Relaxed structures: In0.1875Al0.125Ga0.6875As0.4375P0.5625/In0.4375Ga0.5625As0.8125P0.1875 on GaAs(001)

Each layer is strained to the substrate's lattice, and an alloy is one quasirandom cell.

Bulk In0.1875Al0.125Ga0.6875As0.4375P0.5625, strained in its (001) plane (2 Al, 7 As, 11 Ga, 3 In and 9 P atoms), relaxed in r2SCAN+rVV10:
32
Lattice="7.9917 0 0 0 7.9917 0 0 0 11.1486" pbc="T T T"
Ga 4.038 0.038 0.707
Ga 4.07 3.974 0.656
Ga 7.896 3.999 0.702
In 7.963 7.986 0.759
As 2.007 3.916 1.993
P 2.119 0.095 2.077
P 5.961 3.988 2.103
P 5.88 0.004 2.184
Ga 5.932 2.01 3.449
Ga 2.068 1.976 3.485
In 2.058 6.024 3.506
Ga 5.921 5.979 3.469
As 7.969 1.974 4.823
P 4.027 1.998 4.855
As 7.881 6.004 4.935
P 4.102 5.994 4.959
Ga 4.08 0.023 6.238
Ga 4.036 3.971 6.189
Al 7.91 0.029 6.317
Ga 7.952 3.952 6.264
As 2.021 0.079 7.588
As 2.031 3.917 7.566
P 5.972 0.001 7.7
As 5.957 3.991 7.684
Ga 5.93 1.96 9.035
Ga 2.079 2.011 9.07
In 2.022 5.979 9.123
Al 5.963 6.029 9.089
As 7.975 2.071 10.363
P 4.032 1.99 10.454
P 7.877 5.913 10.475
P 4.104 6.016 10.56

A superlattice of the two layers (2 Al, 29 As, 29 Ga, 17 In and 19 P atoms), relaxed in r2SCAN:
96
Lattice="7.9917 0 0 0 7.9917 0 0 0 34.5625" pbc="T T T"
Ga 4.054 4.024 0.733
Ga 7.917 4.06 0.677
In 7.977 7.927 0.743
Ga 4.005 7.968 0.77
As 1.986 3.948 2.037
P 2.092 0.071 2.124
P 5.988 4.04 2.107
P 5.894 7.96 2.18
Ga 5.941 2.014 3.415
Ga 2.051 1.979 3.492
Ga 5.934 5.987 3.507
In 2.038 6.024 3.572
P 4.032 2 4.834
As 7.955 1.977 4.824
P 4.107 5.995 4.979
As 7.87 6.009 4.984
Ga 4.08 0.031 6.236
Ga 4.041 3.964 6.188
Al 7.902 0.043 6.328
Ga 7.943 3.946 6.274
As 2.016 0.085 7.584
As 2.029 3.915 7.558
P 5.968 0.005 7.703
As 5.953 3.989 7.687
Ga 5.929 1.96 9.027
Ga 2.071 2.014 9.059
In 2.013 5.98 9.114
Al 5.965 6.029 9.083
P 4.027 1.989 10.422
As 7.969 2.079 10.354
P 7.871 5.91 10.482
P 4.103 6.017 10.54
Ga 4.038 0.048 11.82
Ga 4.069 3.965 11.764
In 7.955 0.007 11.896
Ga 7.886 3.992 11.859
As 2.027 3.9 13.108
P 2.128 0.105 13.181
P 5.927 3.972 13.241
P 5.865 0.027 13.311
Ga 2.096 1.965 14.608
Ga 5.899 2.007 14.628
In 2.082 6.025 14.581
Ga 5.887 5.988 14.559
As 0.009 2.011 15.904
As 7.88 5.993 15.918
P 3.994 1.935 16.065
P 4.094 6.053 16.07
Ga 4.032 7.963 17.436
In 7.955 0 17.52
In 0.024 4.014 17.549
In 3.985 4.016 17.547
As 2.117 7.896 18.943
As 5.87 7.92 19.038
P 2.001 4.103 19.093
As 6.002 4.085 19.153
In 2.047 2 20.471
Ga 1.994 5.999 20.484
In 5.945 1.975 20.602
Ga 6.001 6.031 20.585
P 0.04 6.085 21.857
As 3.955 5.985 21.979
As 0.041 1.904 22.075
As 3.952 2.019 22.21
Ga 0.049 7.887 23.394
In 0.072 4.09 23.455
Ga 3.929 4.061 23.516
Ga 3.969 7.937 23.457
As 6.017 7.88 24.777
As 5.905 4.099 24.9
As 1.996 7.961 24.885
P 2.099 4.01 24.995
Ga 2.04 2.002 26.308
Ga 2.034 5.976 26.302
Ga 5.965 6.028 26.333
In 5.975 1.957 26.351
As 0.015 5.978 27.64
As 0.124 2.022 27.789
As 3.983 6.093 27.753
As 3.893 1.889 27.908
In 3.941 4.056 29.343
In 0.039 7.937 29.312
In 0.065 4.063 29.371
Ga 3.946 7.915 29.359
As 5.913 7.859 30.806
As 5.985 4.105 30.9
As 2.069 7.863 30.912
P 2.016 4.121 30.953
In 2.036 2.036 32.348
In 5.957 1.962 32.305
Ga 1.979 5.943 32.425
Ga 6.006 6 32.404
P 7.978 5.922 33.749
As 4 6.001 33.849
As 7.967 2.072 33.878
As 4.024 1.989 33.987
